Relaxed structures from a DFT study of the etch step (*O)SiF3 + FNO(g) → *ONO + SiF4(g) (FNO breaking the last Si-O back bond; once the site has reacted with 2 HF) on amorphous SiO2 with 4.1 OH per nm²

They can include metastable forms, forms that only their symmetry keeps from distorting, and reference structures, such as a clean host or a free molecule. Many lattices were held, and may come from another functional. Learned potentials proposed many of the starting structures, and made any amorphous part.

A slab (13 H, 1 N, 60 O and 28 Si atoms), relaxed in r2SCAN+rVV10 with the first 34 atoms held:
102
Lattice="12.0481 0 0 -0.1842 12.0409 0 0 0 25" pbc="T T F"
H 6.495 8.504 6
H 1.397 2.37 6.221
H 5.891 4.253 6.189
H 11.44 11.547 6.235
O 0.269 11.591 6.618
O 0.771 2.226 6.933
O 8.161 3.645 7.092
H 10.633 4.226 7.212
Si 6.606 3.958 7.436
Si 6.571 8.685 7.449
Si 0.771 0.764 7.654
O 7.192 10.182 7.744
H 2.94 4.14 7.884
Si 9.444 3.98 8.027
O 5.941 2.668 8.148
O 7.549 7.546 8.092
O 5.076 8.57 8.086
O 2.237 0.405 8.21
O 6.488 5.182 8.481
O 9.145 0.083 8.704
O 11.695 0.874 8.784
O 9.067 5.368 8.81
O 3.884 10.753 8.875
O 9.703 2.679 8.951
Si 7.654 6.183 8.968
Si 7.948 10.878 9.001
Si 3.326 0.06 9.347
Si 10.2 1.178 9.301
Si 4.285 9.267 9.312
O 8.806 9.659 9.647
O 2.968 8.441 9.835
O 6.863 11.426 10.101
O 5.329 9.28 10.562
O 2.308 11.819 10.685
Si 2.943 4.267 9.351
O 2.965 5.865 9.497
Si 5.345 2.52 9.646
O 4.481 1.15 9.66
O 4.313 3.704 10.002
O 1.712 3.57 10.183
O 7.351 6.465 10.53
Si 2.87 7.022 10.592
O 6.586 2.676 10.67
O 10.261 1.042 10.906
Si 9.275 9.529 11.196
O 1.456 6.794 11.354
O 10.829 9.89 11.378
O 4.174 7.036 11.57
Si 1.281 3.242 11.726
Si 7.149 11.531 11.715
O 11.719 3.056 11.808
O 9.014 8.046 11.757
O 9.04 3.152 11.91
Si 4.989 8.414 11.921
Si 10.365 2.195 12.045
Si 7.52 2.551 11.988
Si 7.69 7.136 11.952
O 8.395 10.57 12.058
Si 2.057 0.268 12.152
O 7.757 0.97 12.155
O 2.036 1.895 12.258
O 0.362 11.781 12.309
O 6.439 8.023 12.503
O 1.691 4.519 12.667
Si 11.658 10.399 12.66
Si 1.217 6.073 12.788
O 5.962 11.166 12.756
O 4.001 9.237 12.891
O 0.624 9.206 13.048
O 8.011 6.052 13.096
O 6.726 3.113 13.281
O 11.732 6.133 13.339
O 2.793 11.603 13.279
O 10.391 1.481 13.495
O 2.036 7.032 13.836
H 7.17 3.713 13.91
O 10.692 10.836 13.896
Si 3.442 10.287 13.99
H 6.45 1.537 14.313
Si 1.297 8.423 14.308
Si 6.074 11.301 14.407
Si 10.753 0.287 14.526
Si 8.226 6.276 14.693
O 6.546 0.766 14.897
Si 11.327 6.541 14.88
O 2.366 9.47 14.913
O 4.64 10.767 14.942
O 9.746 6.766 14.96
O 7.206 10.301 15.014
O 0.084 0.644 15.3
O 7.944 4.763 15.253
O 0.091 7.917 15.28
H 7.25 8.263 15.25
H 8.026 10.752 15.281
H 0.329 1.569 15.377
O 7.205 7.302 15.389
O 9.496 0.086 15.594
O 11.745 5.348 15.904
H 7.806 4.637 16.195
N 9.186 1.34 16.403
H 0.443 5.515 16.483
O 8.367 1.127 17.18

A slab (13 H, 1 N, 60 O and 28 Si atoms), relaxed in r2SCAN+rVV10 with the first 34 atoms held:
102
Lattice="12.0481 0 0 -0.1842 12.0409 0 0 0 25" pbc="T T F"
H 6.495 8.504 6
H 1.397 2.37 6.221
H 5.891 4.253 6.189
H 11.44 11.547 6.235
O 0.269 11.591 6.618
O 0.771 2.226 6.933
O 8.161 3.645 7.092
H 10.633 4.226 7.212
Si 6.606 3.958 7.436
Si 6.571 8.685 7.449
Si 0.771 0.764 7.654
O 7.192 10.182 7.744
H 2.94 4.14 7.884
Si 9.444 3.98 8.027
O 5.941 2.668 8.148
O 7.549 7.546 8.092
O 5.076 8.57 8.086
O 2.237 0.405 8.21
O 6.488 5.182 8.481
O 9.145 0.083 8.704
O 11.695 0.874 8.784
O 9.067 5.368 8.81
O 3.884 10.753 8.875
O 9.703 2.679 8.951
Si 7.654 6.183 8.968
Si 7.948 10.878 9.001
Si 3.326 0.06 9.347
Si 10.2 1.178 9.301
Si 4.285 9.267 9.312
O 8.806 9.659 9.647
O 2.968 8.441 9.835
O 6.863 11.426 10.101
O 5.329 9.28 10.562
O 2.308 11.819 10.685
Si 2.942 4.267 9.352
O 2.968 5.865 9.494
Si 5.346 2.52 9.648
O 4.483 1.149 9.661
O 4.311 3.702 10.002
O 1.71 3.577 10.188
O 7.348 6.468 10.528
Si 2.872 7.021 10.589
O 6.586 2.678 10.676
O 10.264 1.039 10.905
Si 9.275 9.527 11.195
O 1.458 6.792 11.351
O 10.831 9.888 11.371
O 4.176 7.035 11.568
Si 1.283 3.242 11.731
Si 7.15 11.528 11.714
O 11.723 3.048 11.816
O 9.014 8.044 11.755
O 9.047 3.143 11.919
Si 4.99 8.413 11.92
Si 7.523 2.548 11.993
Si 7.688 7.137 11.952
Si 10.37 2.185 12.051
O 8.398 10.569 12.059
Si 2.059 0.273 12.151
O 7.756 0.966 12.155
O 2.047 1.897 12.25
O 0.366 11.779 12.313
O 6.44 8.028 12.502
O 1.695 4.52 12.67
Si 11.664 10.393 12.651
Si 1.223 6.075 12.787
O 5.962 11.161 12.756
O 3.998 9.234 12.889
O 0.632 9.2 13.037
O 8.003 6.051 13.092
O 6.738 3.11 13.291
O 2.793 11.607 13.282
O 11.745 6.135 13.35
O 10.394 1.453 13.493
O 2.049 7.032 13.833
H 7.203 3.693 13.922
O 10.703 10.82 13.897
Si 3.444 10.289 13.984
H 6.457 1.525 14.33
Si 1.301 8.417 14.301
Si 6.081 11.288 14.408
Si 10.752 0.275 14.529
Si 8.234 6.271 14.689
O 6.574 0.748 14.902
Si 11.305 6.554 14.881
O 9.733 6.837 14.942
O 2.356 9.482 14.91
O 4.639 10.767 14.941
O 7.2 10.273 15.009
O 8.026 4.743 15.227
O 0.05 0.753 15.297
O 0.099 7.915 15.275
H 7.217 8.222 15.254
H 8.033 10.707 15.263
O 7.177 7.26 15.386
O 9.497 0.029 15.602
H 0.472 0.136 15.901
O 11.591 5.36 15.94
H 8.237 4.511 16.134
H 0.446 5.076 16.099
O 9.385 2.161 16.261
N 8.94 1.114 16.478

A slab (13 H, 1 N, 60 O and 28 Si atoms), relaxed in r2SCAN+rVV10 with the first 34 atoms held:
102
Lattice="12.0481 0 0 -0.1842 12.0409 0 0 0 25" pbc="T T F"
H 6.495 8.504 6
H 1.397 2.37 6.221
H 5.891 4.253 6.189
H 11.44 11.547 6.236
O 0.269 11.59 6.618
O 0.771 2.226 6.933
O 8.161 3.645 7.092
H 10.634 4.226 7.212
Si 6.606 3.958 7.436
Si 6.571 8.685 7.449
Si 0.771 0.764 7.654
O 7.192 10.182 7.744
H 2.94 4.14 7.884
Si 9.444 3.98 8.027
O 5.941 2.668 8.148
O 7.549 7.546 8.092
O 5.076 8.57 8.086
O 2.237 0.405 8.21
O 6.488 5.182 8.481
O 9.145 0.083 8.704
O 11.695 0.874 8.784
O 9.067 5.368 8.81
O 3.884 10.753 8.875
O 9.703 2.679 8.951
Si 7.654 6.183 8.968
Si 7.948 10.878 9
Si 3.326 0.06 9.346
Si 10.2 1.178 9.301
Si 4.285 9.267 9.312
O 8.806 9.659 9.647
O 2.968 8.441 9.835
O 6.863 11.426 10.101
O 5.329 9.28 10.562
O 2.308 11.819 10.685
Si 2.943 4.268 9.351
O 2.968 5.866 9.493
Si 5.346 2.52 9.648
O 4.482 1.149 9.661
O 4.313 3.704 10.003
O 1.711 3.578 10.187
O 7.349 6.466 10.529
Si 2.872 7.021 10.589
O 6.587 2.676 10.675
O 10.264 1.04 10.906
Si 9.274 9.526 11.195
O 1.458 6.792 11.353
O 10.829 9.887 11.372
O 4.175 7.034 11.568
Si 1.283 3.243 11.73
Si 7.15 11.529 11.714
O 11.722 3.054 11.809
O 9.013 8.043 11.756
O 9.047 3.145 11.916
Si 4.989 8.412 11.919
Si 10.373 2.188 12.05
Si 7.525 2.548 11.99
Si 7.688 7.136 11.952
O 8.395 10.567 12.059
Si 2.057 0.271 12.152
O 7.757 0.966 12.157
O 2.044 1.896 12.249
O 0.365 11.775 12.311
O 6.439 8.027 12.503
O 1.695 4.52 12.672
Si 11.659 10.393 12.654
Si 1.224 6.074 12.789
O 5.961 11.163 12.756
O 3.997 9.234 12.888
O 0.626 9.199 13.041
O 8.001 6.053 13.098
O 6.737 3.114 13.287
O 2.795 11.608 13.281
O 11.746 6.133 13.355
O 10.403 1.463 13.493
O 2.05 7.033 13.833
H 7.198 3.701 13.915
O 10.695 10.824 13.895
Si 3.443 10.288 13.983
H 6.446 1.537 14.317
Si 1.3 8.418 14.303
Si 6.076 11.298 14.405
Si 10.764 0.282 14.528
Si 8.231 6.287 14.692
O 6.547 0.763 14.897
Si 11.303 6.556 14.884
O 9.732 6.848 14.939
O 2.356 9.483 14.909
O 4.64 10.762 14.941
O 7.208 10.301 15.016
O 8.012 4.764 15.245
O 0.09 0.753 15.255
O 0.101 7.914 15.279
H 7.226 8.244 15.259
H 8.035 10.745 15.272
O 7.18 7.283 15.39
O 9.531 0.078 15.621
H 0.497 0.155 15.886
O 11.578 5.362 15.946
H 0.427 5.059 16.096
H 8.109 4.582 16.182
N 9.128 1.377 16.346
O 8.363 1.152 17.17

A slab (13 H, 1 N, 60 O and 28 Si atoms), relaxed in r2SCAN+rVV10 with the first 34 atoms held:
102
Lattice="12.0481 0 0 -0.1842 12.0409 0 0 0 25" pbc="T T F"
H 6.495 8.504 6
H 1.397 2.37 6.221
H 5.891 4.253 6.189
H 11.44 11.547 6.235
O 0.269 11.591 6.618
O 0.771 2.226 6.933
O 8.161 3.645 7.092
H 10.633 4.226 7.212
Si 6.606 3.958 7.436
Si 6.571 8.685 7.449
Si 0.771 0.764 7.654
O 7.192 10.182 7.744
H 2.94 4.14 7.884
Si 9.444 3.98 8.027
O 5.941 2.668 8.148
O 7.549 7.546 8.092
O 5.076 8.57 8.086
O 2.237 0.405 8.21
O 6.488 5.182 8.481
O 9.145 0.083 8.704
O 11.695 0.874 8.784
O 9.067 5.368 8.81
O 3.884 10.753 8.875
O 9.703 2.679 8.951
Si 7.654 6.183 8.968
Si 7.948 10.878 9.001
Si 3.326 0.06 9.347
Si 10.2 1.178 9.301
Si 4.285 9.267 9.312
O 8.806 9.659 9.647
O 2.968 8.441 9.835
O 6.863 11.426 10.101
O 5.329 9.28 10.562
O 2.308 11.819 10.685
Si 2.948 4.268 9.35
O 2.967 5.866 9.495
Si 5.346 2.52 9.646
O 4.481 1.151 9.661
O 4.319 3.707 10.002
O 1.721 3.564 10.182
O 7.346 6.458 10.531
Si 2.868 7.021 10.592
O 6.589 2.673 10.67
O 10.263 1.04 10.906
Si 9.273 9.524 11.196
O 1.455 6.787 11.352
O 10.828 9.877 11.385
O 4.173 7.036 11.568
Si 1.286 3.242 11.723
Si 7.149 11.53 11.715
O 11.722 3.062 11.794
O 9.007 8.039 11.753
O 9.049 3.151 11.906
Si 4.984 8.416 11.92
Si 10.375 2.196 12.04
Si 7.529 2.549 11.982
Si 7.68 7.136 11.95
O 8.393 10.566 12.057
Si 2.054 0.26 12.154
O 7.759 0.97 12.159
O 2.026 1.888 12.262
O 0.363 11.764 12.313
O 6.435 8.03 12.5
O 1.695 4.515 12.665
Si 11.654 10.386 12.671
Si 1.225 6.072 12.794
O 5.961 11.172 12.757
O 3.999 9.241 12.888
O 7.982 6.058 13.11
O 0.609 9.194 13.078
O 6.752 3.127 13.282
O 2.791 11.601 13.283
O 11.744 6.133 13.35
O 10.417 1.492 13.495
O 2.056 7.032 13.825
H 7.202 3.765 13.86
O 10.674 10.838 13.892
Si 3.439 10.284 13.995
H 6.461 1.541 14.33
Si 1.306 8.404 14.326
Si 6.072 11.304 14.408
Si 10.761 0.29 14.524
Si 8.21 6.359 14.696
O 6.55 0.765 14.907
Si 11.287 6.56 14.874
O 9.72 6.911 14.885
O 2.371 9.462 14.92
O 4.64 10.768 14.942
O 7.205 10.301 15.01
H 7.193 8.325 15.241
O 0.092 0.621 15.308
H 0.417 1.523 15.326
O 0.118 7.876 15.302
H 8.025 10.752 15.279
O 8.024 4.869 15.362
O 7.161 7.361 15.378
O 9.498 0.11 15.589
O 11.611 5.36 15.918
H 7.539 4.833 16.191
H 10.876 4.794 16.166
N 9.237 1.361 16.414
O 8.399 1.175 17.178
